Relaxed point defects in Sn2AgNa3S6 (C2/m)

Each is one defect in a periodic cell, named by the atoms that it adds and removes. Nearby atoms may have rearranged, and its site needn't be the most stable one. Unless it was free, the lattice is the bulk crystal's, which may come from another functional.

One S vacancy (Ag4Na12S23Sn8, charge +2), relaxed in r2SCAN+rVV10:
47
Lattice="5.5093 -5.7185 -6.5468 5.5093 5.7185 -6.5468 7.6851 -5.7185 6.5611" pbc="T T T"
Na 13.295 -1.847 -9.854
Na 9.895 0.004 -9.833
S 11.047 -2.05 -8.111
S 7.569 3.68 -7.99
S 14.297 -3.713 -7.935
S 7.844 -0.025 -7.943
S 7.561 -3.556 -7.783
Sn 9.087 -1.848 -6.706
Sn 8.796 1.946 -6.551
Ag 15.34 -5.774 -6.47
Ag 8.802 -5.698 -6.546
Sn 12.157 -3.833 -6.534
S 6.444 -5.683 -5.126
S 13.039 -5.738 -5.083
S 9.975 -3.625 -5.122
S 13.298 -2.049 -5.083
S 9.665 -0.047 -5.084
S 6.68 1.994 -5.103
Na 14.299 -7.521 -3.252
Na 10.985 -5.727 -3.278
Na 14.276 -3.934 -3.259
Na 10.965 -1.818 -3.296
Na 4.404 1.809 -3.299
Na 7.72 -4.057 -3.219
Na 7.759 0.118 -3.152
Na 4.278 -1.74 -3.139
S 11.968 -3.674 -1.481
S 8.634 -2.077 -1.511
S 12.219 -0.073 -1.526
S 12.045 -7.747 -1.372
S 8.97 -5.755 -1.428
S 5.389 -3.709 -1.445
S 5.642 0.002 -1.429
Ag 13.164 -5.643 -0.192
Sn 13.006 -9.71 -0.116
Sn 9.875 -3.795 -0.018
Sn 13.169 -1.977 0.02
Sn 6.585 -1.941 -0.006
Sn 9.908 -7.615 0.052
Ag 6.657 -5.673 0.053
S 10.897 -5.688 1.443
S 11.061 -2.009 1.434
S 11.199 -9.325 1.54
S 7.802 -3.683 1.471
S 4.485 -2.054 1.459
Na 8.807 -5.722 3.246
Na 5.52 -3.892 3.264

One S vacancy (Ag4Na12S23Sn8, charge -2), relaxed in r2SCAN+rVV10:
47
Lattice="5.5093 -5.7185 -6.5468 5.5093 5.7185 -6.5468 7.6851 -5.7185 6.5611" pbc="T T T"
Na 13.175 -1.955 -9.755
Na 9.907 -0.001 -9.85
S 7.707 -3.839 -8.267
S 7.876 0.088 -8.114
S 7.567 3.669 -7.961
S 14.222 -3.682 -7.935
S 10.868 -2.06 -7.906
Ag 12.074 -0.028 -6.587
Sn 8.821 1.878 -6.554
Ag 15.468 -5.679 -6.462
Ag 8.722 -5.581 -6.533
Sn 12.08 -3.798 -6.491
Sn 5.685 -3.687 -6.453
Sn 8.616 -2.017 -6.493
Sn 5.507 3.809 -6.495
S 13.135 -5.779 -5.156
S 6.641 1.846 -5.153
S 13.271 -2.008 -5.053
S 9.883 0.178 -5.026
S 6.529 -5.961 -4.918
S 10.127 -3.852 -4.947
S 16.468 -3.622 -4.918
Na 11.027 -5.777 -3.26
Na 7.758 -4.063 -3.322
Na 14.261 -3.889 -3.275
Na 10.99 -1.747 -3.314
Na 4.432 1.832 -3.262
Na 14.329 -7.567 -3.235
Na 4.208 -1.723 -3.166
Na 7.864 0.087 -3.227
S 8.669 -2.106 -1.562
S 11.95 -7.671 -1.485
S 5.4 -3.633 -1.542
S 11.964 -3.61 -1.483
S 5.727 -0.002 -1.517
S 8.922 -5.747 -1.397
S 12.249 0.06 -1.298
Ag 13.224 -5.683 -0.421
Sn 6.584 -1.918 -0.059
Sn 9.882 -3.807 -0.02
Sn 9.933 -7.658 0.089
S 7.78 -3.648 1.416
S 4.461 -1.971 1.379
S 10.853 -5.693 1.454
S 11.058 -2.066 1.461
Na 8.717 -5.721 3.279
Na 5.531 -3.816 3.289

One S vacancy (Ag4Na12S23Sn8, charge +1, atomic moments summing to 0.6 μB), loosely relaxed in r2SCAN+rVV10:
47
Lattice="5.5093 -5.7185 -6.5468 5.5093 5.7185 -6.5468 7.6851 -5.7185 6.5611" pbc="T T T"
Na 13.216 -1.848 -9.807
Na 9.913 -0.015 -9.812
S 10.904 -2.043 -7.963
S 7.852 0.052 -8.003
S 7.568 3.7 -7.991
S 7.508 -3.71 -7.928
S 14.276 -3.677 -7.933
Ag 8.808 -5.675 -6.554
Sn 8.814 1.945 -6.551
Sn 12.132 -3.81 -6.509
Sn 8.859 -1.881 -6.502
Sn 5.499 3.726 -6.532
S 13.097 -5.753 -5.112
S 6.432 -5.7 -5.121
S 9.812 0.096 -5.054
S 6.684 1.979 -5.09
S 10.053 -3.761 -5.038
S 13.328 -2.054 -5.045
Na 11.022 -5.743 -3.274
Na 7.741 -4.055 -3.253
Na 14.302 -3.927 -3.264
Na 10.972 -1.828 -3.336
Na 14.319 -7.528 -3.243
Na 7.829 0.117 -3.169
Na 4.397 1.821 -3.246
Na 4.281 -1.716 -3.147
S 5.392 -3.663 -1.486
S 11.966 -3.672 -1.477
S 8.653 -2.092 -1.531
S 12.137 -0.105 -1.502
S 5.692 0.014 -1.464
S 12.038 -7.748 -1.391
S 8.956 -5.758 -1.423
Ag 13.197 -5.662 -0.282
Sn 13.038 -9.734 -0.168
Sn 9.87 -3.805 -0.017
Sn 6.588 -1.928 -0.026
Ag 9.832 -0.077 0.013
Sn 9.91 -7.614 0.063
Ag 6.626 -5.687 0.065
S 10.897 -5.682 1.446
S 4.478 -1.993 1.431
S 11.071 -2.035 1.444
S 11.252 -9.308 1.515
S 7.797 -3.668 1.452
Na 8.766 -5.707 3.256
Na 5.507 -3.842 3.257

One S vacancy (Ag4Na12S23Sn8, charge -1, atomic moments summing to 0.7 μB), relaxed in r2SCAN+rVV10:
47
Lattice="5.5093 -5.7185 -6.5468 5.5093 5.7185 -6.5468 7.6851 -5.7185 6.5611" pbc="T T T"
Na 13.153 -1.877 -9.777
Na 9.925 -0.026 -9.804
S 7.625 -3.841 -8.178
S 7.873 0.078 -8.069
S 14.221 -3.651 -7.95
S 7.575 3.676 -7.97
S 10.805 -2.059 -7.863
Sn 5.565 -3.839 -6.614
Ag 12.083 -0.015 -6.558
Ag 8.786 -5.617 -6.501
Sn 12.084 -3.795 -6.496
Sn 8.831 1.891 -6.548
Sn 5.51 3.771 -6.515
Ag 15.426 -5.697 -6.435
Sn 8.583 -1.982 -6.379
S 13.132 -5.774 -5.146
S 6.661 1.916 -5.121
S 6.488 -5.831 -5.015
S 13.31 -2.041 -5.046
S 9.865 0.161 -5.026
S 10.124 -3.837 -4.949
Na 11.041 -5.778 -3.268
Na 7.76 -4.03 -3.305
Na 14.312 -3.915 -3.276
Na 10.99 -1.762 -3.33
Na 14.341 -7.559 -3.249
Na 4.229 -1.717 -3.168
Na 7.855 0.11 -3.206
Na 4.403 1.817 -3.237
S 11.99 -7.696 -1.46
S 5.404 -3.634 -1.536
S 11.964 -3.624 -1.489
S 8.678 -2.091 -1.546
S 5.72 0.005 -1.502
S 8.938 -5.745 -1.419
S 12.19 -0.009 -1.379
Ag 13.221 -5.661 -0.412
Sn 6.593 -1.92 -0.054
Sn 9.884 -3.802 -0.021
Sn 9.918 -7.635 0.064
S 10.874 -5.695 1.438
S 7.788 -3.666 1.414
S 4.475 -1.979 1.394
S 11.096 -9.339 1.548
S 11.078 -2.061 1.466
Na 8.736 -5.738 3.252
Na 5.511 -3.824 3.284

One Ag vacancy (Ag3Na12S24Sn8, charge -1), loosely relaxed in r2SCAN+rVV10:
47
Lattice="5.5093 -5.7185 -6.5468 5.5093 5.7185 -6.5468 7.6851 -5.7185 6.5611" pbc="T T T"
Na 13.228 -1.803 -9.828
Na 9.932 -0.003 -9.814
S 7.624 -3.686 -8.028
S 14.21 -3.683 -7.987
S 10.91 -2.055 -8.005
S 7.879 -0.004 -8
S 7.615 3.674 -8.036
Sn 8.776 -1.91 -6.56
Sn 8.776 1.905 -6.564
Ag 8.805 -5.717 -6.532
Sn 12.108 -3.792 -6.548
Ag 12.106 -0.001 -6.529
S 6.457 -5.718 -5.122
S 13.056 -5.718 -5.099
S 10.016 -3.674 -5.092
S 6.718 -2.061 -5.095
S 13.307 -2.054 -5.088
S 9.76 -0.002 -5.094
S 6.722 2.061 -5.09
Na 7.713 -3.918 -3.284
Na 4.426 -1.783 -3.298
Na 10.997 -1.799 -3.255
Na 7.664 -0.003 -3.306
Na 4.431 1.776 -3.309
Na 14.287 -7.5 -3.234
Na 11.037 -5.727 -3.233
Na 14.277 -3.946 -3.234
S 11.984 -7.783 -1.454
S 8.941 -5.721 -1.453
S 5.405 -3.673 -1.453
S 11.99 -3.662 -1.449
S 8.695 -2.043 -1.449
S 5.65 -0.004 -1.44
S 12.252 -0.001 -1.42
Sn 13.202 -9.484 0.001
Sn 9.932 -7.619 0.014
Sn 9.929 -3.819 0.012
Sn 13.197 -1.954 0.006
Sn 6.601 -1.929 0.001
Ag 9.904 0.001 0.002
S 4.502 -2.04 1.445
S 11.098 -9.394 1.483
S 10.835 -5.72 1.461
S 7.799 -3.661 1.463
S 11.09 -2.041 1.482
Na 8.774 -5.718 3.267
Na 5.481 -3.924 3.286

One Sn vacancy (Ag4Na12S24Sn7, charge -4), relaxed in r2SCAN+rVV10:
47
Lattice="5.5093 -5.7185 -6.5468 5.5093 5.7185 -6.5468 7.6851 -5.7185 6.5611" pbc="T T T"
Na 9.904 0.096 -9.982
Na 13.2 -1.882 -9.83
S 7.826 -3.674 -8.116
S 7.95 0.019 -8.083
S 14.191 -3.685 -8.012
S 10.961 -2.011 -7.982
S 7.618 3.648 -8.025
Ag 15.633 -5.586 -6.557
Sn 8.718 -1.98 -6.588
Sn 8.799 1.916 -6.571
Sn 5.515 3.907 -6.551
Ag 8.605 -5.594 -6.509
Sn 12.107 -3.783 -6.544
Ag 12.109 -0.004 -6.543
S 9.87 0.062 -5.173
S 6.685 1.939 -5.157
S 13.03 -5.719 -5.087
S 10.032 -3.676 -5.062
S 13.267 -2.012 -5.109
S 6.527 -5.903 -4.983
S 16.407 -3.661 -4.958
S 6.861 -1.873 -5.001
Na 4.501 -1.827 -3.45
Na 7.622 -3.922 -3.386
Na 14.265 -3.89 -3.277
Na 11.028 -1.88 -3.254
Na 7.801 0.016 -3.292
Na 4.448 1.839 -3.268
Na 10.905 -5.704 -3.248
Na 14.213 -7.558 -3.071
S 12.185 -0.183 -1.558
S 11.841 -7.597 -1.547
S 5.406 -3.604 -1.504
S 5.677 -0.006 -1.451
S 8.832 -5.659 -1.376
S 12.028 -3.782 -1.379
S 8.716 -2.047 -1.438
Ag 13.198 -5.956 0.003
Sn 9.903 -3.806 0.023
Sn 6.604 -1.906 0.004
Sn 9.996 -7.695 0.053
S 4.482 -2.042 1.435
S 10.765 -5.695 1.542
S 7.797 -3.6 1.519
S 11.083 -2.067 1.474
Na 8.809 -5.62 3.444
Na 5.565 -3.926 3.386

One Sn vacancy (Ag4Na12S24Sn7, charge -3, atomic moments summing to 0.7 μB), loosely relaxed in r2SCAN+rVV10:
47
Lattice="5.5093 -5.7185 -6.5468 5.5093 5.7185 -6.5468 7.6851 -5.7185 6.5611" pbc="T T T"
Na 9.929 0.099 -10.01
Na 13.218 -1.907 -9.8
S 7.804 -3.666 -8.106
S 7.981 0.025 -8.115
S 14.234 -3.685 -8.007
S 10.979 -2.022 -7.993
S 7.62 3.64 -8.012
Sn 8.732 -1.962 -6.617
Ag 5.517 -0.079 -6.553
Sn 8.836 1.909 -6.594
Ag 8.622 -5.584 -6.537
Ag 15.622 -5.575 -6.532
Sn 12.11 -3.777 -6.543
Ag 12.107 -0.011 -6.544
S 9.848 0.042 -5.181
S 6.637 1.868 -5.203
S 13.021 -5.717 -5.095
S 9.992 -3.675 -5.07
S 13.243 -2.02 -5.093
S 6.762 -1.803 -5.098
S 6.568 -5.964 -4.983
S 16.423 -3.654 -4.967
Na 7.604 -3.9 -3.421
Na 4.457 -1.814 -3.416
Na 10.907 -5.726 -3.257
Na 14.286 -3.894 -3.291
Na 11.003 -1.895 -3.284
Na 7.801 -0.001 -3.279
Na 4.422 1.836 -3.25
Na 14.254 -7.544 -3.119
S 12.152 -0.234 -1.561
S 5.43 -3.606 -1.509
S 8.714 -2.073 -1.459
S 11.947 -7.521 -1.436
S 8.856 -5.681 -1.362
S 5.683 -0.002 -1.443
S 12.071 -3.849 -1.34
Sn 9.87 -3.81 0.046
Sn 6.601 -1.904 0.005
Sn 13.197 -1.818 0.007
Sn 9.978 -7.678 0.086
S 7.772 -3.604 1.519
S 4.48 -2.067 1.463
S 11.079 -2.071 1.46
S 10.735 -5.686 1.569
Na 5.592 -3.896 3.424
Na 8.792 -5.62 3.459

One interstitial S atom (Ag4Na12S25Sn8, charge -2), loosely relaxed in r2SCAN+rVV10:
49
Lattice="5.5093 -5.7185 -6.5468 5.5093 5.7185 -6.5468 7.6851 -5.7185 6.5611" pbc="T T T"
Na 13.179 -1.749 -9.823
Na 9.729 -0.018 -9.833
S 7.624 -3.663 -7.97
S 14.228 -3.594 -8.002
S 10.922 -1.936 -8.015
S 7.591 3.671 -7.987
S 7.716 -0.058 -7.949
Sn 8.8 1.837 -6.632
Sn 5.511 -3.788 -6.48
Sn 12.152 -3.766 -6.535
Sn 8.864 -1.906 -6.525
Sn 5.5 3.808 -6.473
Ag 5.536 -0.042 -6.331
S 10.062 -3.545 -5.071
S 13.293 -1.893 -5.116
S 9.792 -0.012 -5.102
S 6.66 2.038 -5.096
S 9.647 -6.186 -4.977
S 6.267 -5.698 -5.027
S 13.266 -5.497 -5.019
S 6.767 -2.09 -5.023
Na 14.268 -7.539 -3.328
Na 7.788 -4.038 -3.303
Na 14.316 -3.772 -3.282
Na 4.529 -1.76 -3.3
Na 7.826 0.031 -3.291
Na 4.422 1.923 -3.33
Na 11.067 -1.794 -3.225
Na 11.343 -5.651 -3.047
S 5.759 0.273 -1.696
S 5.247 -3.811 -1.646
S 8.82 -2.099 -1.58
S 12.045 -7.81 -1.442
S 9.072 -5.712 -1.443
S 12.066 -3.638 -1.399
S 12.283 -0.006 -1.396
Ag 3.411 -0.043 -0.832
Ag 6.632 -5.535 -0.16
Ag 9.822 -0.02 -0.198
Sn 9.911 -7.609 0.032
Sn 9.876 -3.772 0.011
Sn 6.588 -1.86 0
S 11.071 -9.332 1.481
S 10.926 -5.714 1.454
S 7.907 -3.821 1.549
S 11.038 -2.022 1.46
S 4.338 -2.559 1.736
Na 8.858 -5.724 3.287
Na 5.681 -4.069 3.375

One interstitial S atom (Ag4Na12S25Sn8, charge -1, atomic moments summing to 0.7 μB), loosely relaxed in r2SCAN+rVV10:
49
Lattice="5.5093 -5.7185 -6.5468 5.5093 5.7185 -6.5468 7.6851 -5.7185 6.5611" pbc="T T T"
Na 13.227 -1.712 -9.829
Na 9.761 -0.007 -9.804
S 7.608 -3.645 -7.981
S 14.217 -3.612 -8.016
S 10.916 -1.989 -8.044
S 7.752 -0.027 -7.96
S 7.59 3.666 -8.004
Sn 8.811 1.87 -6.624
Sn 5.509 -3.794 -6.488
Sn 12.122 -3.772 -6.547
Sn 8.855 -1.89 -6.542
Sn 5.504 3.818 -6.478
Ag 5.538 0 -6.304
S 13.166 -5.623 -5.081
S 13.293 -1.967 -5.093
S 9.809 0.027 -5.132
S 6.729 2.076 -5.068
S 9.596 -6.041 -4.983
S 6.244 -5.696 -5.026
S 10.044 -3.493 -5.044
S 6.753 -2.056 -5.044
Na 14.278 -7.546 -3.305
Na 7.77 -4.027 -3.317
Na 14.305 -3.849 -3.294
Na 4.491 -1.799 -3.312
Na 7.814 0.029 -3.303
Na 4.461 1.855 -3.318
Na 11.083 -1.766 -3.218
Na 11.314 -5.667 -3.031
S 5.345 -3.757 -1.593
S 5.766 0.118 -1.601
S 8.8 -2.098 -1.542
S 12.036 -7.793 -1.415
S 9.051 -5.71 -1.415
S 12.067 -3.645 -1.393
S 12.275 -0.004 -1.41
Ag 3.355 -0.01 -0.858
Ag 6.636 -5.647 -0.156
Sn 6.667 -1.942 -0.052
Ag 9.86 0.002 -0.146
Sn 9.898 -7.619 0.034
Sn 9.915 -3.799 0.03
S 11.052 -9.359 1.468
S 10.901 -5.72 1.485
S 7.859 -3.77 1.5
S 11.05 -2.046 1.482
S 4.499 -2.392 1.605
Na 8.822 -5.718 3.271
Na 5.602 -4.026 3.393

One interstitial Na atom (Ag4Na13S24Sn8, charge +1), loosely relaxed in r2SCAN+rVV10:
49
Lattice="5.5093 -5.7185 -6.5468 5.5093 5.7185 -6.5468 7.6851 -5.7185 6.5611" pbc="T T T"
Na 13.221 -1.824 -9.717
Na 9.881 -0.027 -9.735
S 7.575 -3.665 -7.938
S 14.181 -3.709 -7.929
S 10.906 -2.062 -7.922
S 7.881 -0.029 -7.914
S 7.564 3.596 -7.948
Sn 5.478 -3.831 -6.468
Sn 12.086 -3.829 -6.488
Sn 8.831 -1.934 -6.453
Ag 12.107 -0.039 -6.529
Sn 8.828 1.874 -6.456
Sn 5.483 3.772 -6.463
Na 8.812 -5.75 -6.087
S 13 -5.751 -5.061
S 6.722 -2.073 -5.056
S 6.385 -5.744 -4.987
S 16.56 -3.754 -5.009
S 10.021 -3.662 -4.981
S 13.264 -2.128 -5.004
S 9.769 -0.03 -5.015
S 6.729 2.023 -5.044
Na 4.647 -2.05 -3.371
Na 4.619 1.996 -3.387
Na 14.282 -7.522 -3.189
Na 7.707 -3.955 -3.172
Na 14.28 -3.979 -3.2
Na 7.688 -0.027 -3.209
Na 11.016 -5.749 -3.134
Na 10.948 -1.848 -3.134
Ag 3.134 -0.036 -2.252
S 5.405 -3.727 -1.363
S 8.667 -2.081 -1.389
S 5.592 -0.035 -1.421
S 12.234 -0.031 -1.352
S 11.956 -7.781 -1.335
S 8.962 -5.753 -1.277
S 11.967 -3.727 -1.319
Ag 13.218 -5.763 -0.198
Ag 9.858 -0.03 -0.015
Sn 9.871 -7.695 0.142
Sn 9.867 -3.806 0.141
Sn 6.579 -1.956 0.066
S 11.043 -2.01 1.523
S 7.761 -3.646 1.555
S 4.509 -2.12 1.565
S 10.796 -5.748 1.661
Na 8.35 -5.755 3.062
Na 5.435 -3.94 3.406

One interstitial Sn atom (Ag4Na12S24Sn9, charge +4), relaxed in r2SCAN+rVV10:
49
Lattice="5.5093 -5.7185 -6.5468 5.5093 5.7185 -6.5468 7.6851 -5.7185 6.5611" pbc="T T T"
Na 13.203 -1.857 -9.655
Na 9.945 -0.033 -9.742
S 7.612 -3.694 -7.896
S 14.2 -3.736 -7.936
S 7.89 -0.029 -7.926
S 7.621 3.642 -7.89
S 10.896 -2.101 -7.848
Ag 12.101 -0.04 -6.772
Ag 15.394 -5.746 -6.491
Sn 12.159 -3.835 -6.486
Sn 8.811 -1.866 -6.445
Sn 8.816 1.796 -6.438
Sn 8.841 -5.768 -6.287
S 12.991 -5.751 -5.088
S 6.648 -5.746 -5.068
S 6.732 -2.07 -5.063
S 6.734 2.003 -5.062
S 9.896 -3.87 -5.032
S 16.608 -3.781 -4.997
S 13.264 -2.225 -4.953
S 9.854 -0.035 -4.985
Na 4.651 -2.055 -3.352
Na 4.645 1.992 -3.368
Na 14.315 -7.481 -3.17
Na 14.313 -4.011 -3.172
Na 7.714 -0.039 -3.197
Na 11.044 -5.752 -3.078
Na 7.697 -3.936 -3.109
Na 10.932 -1.883 -3.117
Ag 2.895 -0.019 -2.494
S 8.689 -2.059 -1.392
S 5.436 -0.035 -1.381
S 11.959 -7.763 -1.345
S 5.393 -3.693 -1.29
S 11.964 -3.742 -1.339
S 12.276 -0.033 -1.316
S 8.943 -5.756 -1.234
Ag 13.176 -5.75 0.03
Sn 13.124 -9.497 0.053
Sn 9.867 -7.709 0.145
Sn 9.866 -3.8 0.145
Sn 6.654 -1.951 0.065
Sn 13.129 -2.001 0.054
S 11.096 -1.996 1.537
S 4.394 -1.923 1.529
S 10.821 -5.755 1.623
S 7.762 -3.558 1.6
Na 8.116 -5.758 2.905
Na 5.419 -3.905 3.431

One interstitial Sn atom (Ag4Na12S24Sn9, charge +2), loosely relaxed in r2SCAN+rVV10:
49
Lattice="5.5093 -5.7185 -6.5468 5.5093 5.7185 -6.5468 7.6851 -5.7185 6.5611" pbc="T T T"
Na 9.852 0.002 -9.702
Na 13.223 -1.803 -9.646
S 7.582 3.593 -7.957
S 14.221 -3.692 -7.928
S 7.588 -3.6 -7.95
S 10.926 -2.021 -7.882
S 7.848 0.002 -7.885
Ag 15.396 -5.718 -6.496
Sn 5.471 -3.767 -6.477
Sn 12.142 -3.783 -6.492
Sn 8.834 -1.857 -6.459
Sn 8.84 1.859 -6.458
Sn 5.476 3.766 -6.467
Sn 8.819 -5.722 -6.118
Ag 5.487 0.015 -6.141
S 12.991 -5.718 -5.077
S 16.58 -3.725 -5.005
S 6.751 -2.059 -5.031
S 13.288 -2.115 -4.985
S 9.821 -0.004 -5.004
S 6.771 2.073 -5.015
S 6.398 -5.717 -4.923
S 10.029 -3.62 -4.941
Na 4.672 -2.086 -3.331
Na 4.663 2.072 -3.348
Na 14.274 -7.452 -3.188
Na 14.273 -3.985 -3.193
Na 7.771 -0.001 -3.203
Na 11.085 -5.717 -3.078
Na 7.716 -3.912 -3.114
Na 11 -1.82 -3.087
Ag 3.149 -0.008 -2.388
S 5.664 0 -1.46
S 8.711 -2.035 -1.379
S 11.997 -7.727 -1.313
S 8.982 -5.716 -1.278
S 5.435 -3.716 -1.322
S 12.017 -3.723 -1.301
S 12.282 -0.006 -1.319
Sn 9.885 -7.675 0.123
Ag 6.647 -5.731 0.053
Sn 9.895 -3.764 0.126
Sn 6.631 -1.937 0.063
S 11.07 -1.983 1.54
S 10.813 -5.723 1.644
S 7.793 -3.597 1.567
S 4.524 -2.102 1.608
Na 8.327 -5.721 3.053
Na 5.482 -3.915 3.458

One interstitial Sn atom (Ag4Na12S24Sn9, charge +3, atomic moments summing to 0.7 μB), relaxed in r2SCAN+rVV10:
49
Lattice="5.5093 -5.7185 -6.5468 5.5093 5.7185 -6.5468 7.6851 -5.7185 6.5611" pbc="T T T"
Na 13.197 -1.855 -9.658
Na 9.916 -0.033 -9.726
S 7.569 3.555 -7.954
S 14.215 -3.721 -7.937
S 7.572 -3.624 -7.945
S 10.888 -2.099 -7.875
S 7.867 -0.033 -7.915
Ag 12.099 -0.042 -6.785
Ag 15.397 -5.749 -6.494
Sn 12.144 -3.85 -6.516
Sn 8.804 -1.881 -6.455
Ag 5.485 -0.038 -6.491
Sn 8.805 1.816 -6.457
Sn 8.831 -5.75 -6.195
S 12.995 -5.75 -5.087
S 6.536 -5.748 -4.992
S 9.945 -3.785 -4.984
S 16.604 -3.771 -5.002
S 13.248 -2.205 -4.986
S 6.73 -2.068 -5.046
S 9.847 -0.033 -5.01
S 6.739 2.009 -5.037
Na 4.643 -2.039 -3.354
Na 4.638 1.97 -3.366
Na 14.286 -7.473 -3.2
Na 14.28 -4.029 -3.201
Na 7.747 -0.038 -3.211
Na 11.06 -5.755 -3.083
Na 7.682 -3.926 -3.118
Na 10.949 -1.874 -3.11
Ag 2.93 -0.032 -2.412
S 8.704 -2.07 -1.391
S 5.576 -0.034 -1.447
S 11.963 -7.761 -1.332
S 8.952 -5.752 -1.255
S 11.972 -3.751 -1.323
S 5.388 -3.692 -1.318
S 12.276 -0.034 -1.319
Sn 6.638 -1.936 0.037
Sn 13.146 -9.505 0.061
Sn 9.868 -7.704 0.144
Sn 9.87 -3.8 0.144
Sn 13.15 -1.998 0.063
S 11.095 -2.007 1.538
S 7.75 -3.574 1.569
S 4.436 -1.996 1.56
S 10.79 -5.753 1.655
Na 8.164 -5.756 2.927
Na 5.438 -3.911 3.429

One interstitial Sn atom (Ag4Na12S24Sn9, charge +1, atomic moments summing to 0.6 μB), loosely relaxed in r2SCAN+rVV10:
49
Lattice="5.5093 -5.7185 -6.5468 5.5093 5.7185 -6.5468 7.6851 -5.7185 6.5611" pbc="T T T"
Na 9.843 -0.001 -9.699
Na 13.218 -1.81 -9.649
S 7.612 -3.6 -7.972
S 7.589 3.623 -7.953
S 14.21 -3.683 -7.924
S 10.929 -2.013 -7.874
S 7.834 -0.004 -7.881
Ag 15.384 -5.716 -6.491
Sn 5.468 -3.769 -6.473
Sn 12.127 -3.801 -6.488
Sn 8.828 -1.866 -6.453
Sn 5.481 3.776 -6.461
Sn 8.871 1.86 -6.444
Ag 5.512 0.005 -6.203
Sn 8.807 -5.763 -6.117
S 13.018 -5.693 -5.053
S 16.547 -3.721 -4.982
S 13.272 -2.099 -4.998
S 6.762 -2.036 -5.008
S 9.841 -0.026 -4.979
S 6.756 2.058 -5.015
S 6.425 -5.731 -4.886
S 10.02 -3.647 -4.942
Na 4.671 -2.086 -3.327
Na 4.669 2.087 -3.342
Na 14.276 -7.455 -3.186
Na 14.273 -3.951 -3.187
Na 7.772 0.002 -3.201
Na 11.08 -5.719 -3.085
Na 7.719 -3.9 -3.114
Na 10.998 -1.843 -3.094
Ag 3.149 0.012 -2.415
S 5.647 0.024 -1.498
S 5.458 -3.751 -1.371
S 8.741 -2.034 -1.39
S 11.991 -7.725 -1.331
S 8.977 -5.716 -1.284
S 12.021 -3.722 -1.301
S 12.24 -0.021 -1.333
Ag 6.64 -5.72 0.035
Sn 9.892 -7.672 0.123
Sn 9.89 -3.762 0.12
Sn 6.629 -1.943 0.065
S 11.069 -1.987 1.546
S 10.826 -5.717 1.627
S 7.811 -3.611 1.584
S 4.5 -2.073 1.677
Na 8.32 -5.73 3.062
Na 5.479 -3.917 3.462

S in place of one Na atom (Ag4Na11S25Sn8, charge +1), loosely relaxed in r2SCAN+rVV10:
48
Lattice="5.5093 -5.7185 -6.5468 5.5093 5.7185 -6.5468 7.6851 -5.7185 6.5611" pbc="T T T"
Na 13.23 -1.831 -9.877
Na 9.91 0.194 -9.821
S 10.693 -2.098 -8.34
S 14.156 -3.698 -8.041
S 7.801 0.002 -8.045
S 7.459 -3.739 -7.938
Sn 8.679 -1.928 -6.593
Sn 8.843 1.91 -6.622
Sn 12.177 -3.952 -6.49
Sn 5.46 -3.807 -6.483
Ag 5.496 0.022 -6.52
Sn 5.645 3.795 -6.516
S 10.028 -3.667 -5.191
S 13.233 -2.032 -5.196
S 9.8 -0.069 -5.224
S 6.855 1.996 -5.15
S 6.503 -5.711 -5.053
S 16.54 -3.686 -5.06
S 13.133 -5.748 -5.037
S 6.686 -2.025 -5.049
Na 10.993 -5.744 -3.272
Na 7.742 -3.888 -3.278
Na 14.256 -3.887 -3.255
Na 11.008 -1.837 -3.271
Na 4.404 -1.703 -3.28
Na 7.672 0.015 -3.335
S 4.387 2.418 -3.287
Na 14.278 -7.557 -3.204
S 11.957 -7.801 -1.463
S 8.867 -5.757 -1.501
S 5.456 -3.683 -1.478
S 2.124 -2.025 -1.517
S 8.773 -2.024 -1.356
S 5.69 -0.049 -1.4
S 11.976 -3.673 -1.342
S 12.205 -0.074 -1.332
Sn 9.821 -3.943 -0.057
Ag 9.902 0.036 -0.096
Sn 9.888 -7.67 -0.038
Sn 6.616 -1.95 0.039
Ag 3.318 0.008 -0.033
Ag 6.597 -5.677 0.103
S 10.8 -5.764 1.403
S 7.843 -3.7 1.5
S 4.538 -2.081 1.455
S 11.29 -2.084 1.778
Na 8.818 -5.701 3.327
Na 5.486 -3.98 3.275

S in place of one Na atom (Ag4Na11S25Sn8, charge +3), loosely relaxed in r2SCAN+rVV10:
48
Lattice="5.5093 -5.7185 -6.5468 5.5093 5.7185 -6.5468 7.6851 -5.7185 6.5611" pbc="T T T"
Na 13.176 -1.748 -9.799
Na 9.876 0.032 -9.762
S 14.098 -3.785 -8.129
S 10.884 -1.995 -7.971
S 7.769 0.003 -7.963
S 7.523 -3.757 -7.887
Sn 12.028 -3.842 -6.588
Ag 5.554 0.01 -6.58
Ag 8.801 -5.702 -6.546
Sn 5.455 -3.8 -6.48
Sn 8.793 -1.922 -6.537
Ag 12.073 -0.049 -6.54
Sn 8.849 1.905 -6.513
Sn 5.683 3.828 -6.521
S 13.171 -5.726 -5.161
S 13.296 -1.999 -5.171
S 9.975 -3.719 -5.068
S 6.592 -1.893 -5.149
S 9.71 -0.031 -5.069
S 6.81 2.117 -5.069
S 6.426 -5.666 -5.016
S 3.982 1.917 -3.795
Na 11.075 -5.747 -3.301
Na 7.692 -3.903 -3.298
Na 14.291 -3.892 -3.279
Na 11.015 -1.824 -3.278
Na 7.567 0.015 -3.341
Na 14.242 -7.583 -3.215
Na 4.439 -1.815 -3.203
S 11.958 -7.829 -1.457
S 8.702 -2.058 -1.503
S 2.173 -2.01 -1.47
S 9.053 -5.802 -1.413
S 5.48 -3.796 -1.385
S 5.61 -0.046 -1.43
S 12.071 -3.747 -1.321
S 12.127 -0.104 -1.262
Sn 9.781 -7.922 -0.201
Sn 9.792 -3.802 -0.154
Ag 9.844 -0.002 -0.105
Sn 6.582 -1.901 0
S 7.834 -3.766 1.428
S 11.025 -9.277 1.499
S 4.527 -2.021 1.463
S 11.208 -5.396 1.595
S 11.139 -2.146 1.623
Na 8.805 -5.727 3.33
Na 5.467 -3.98 3.25
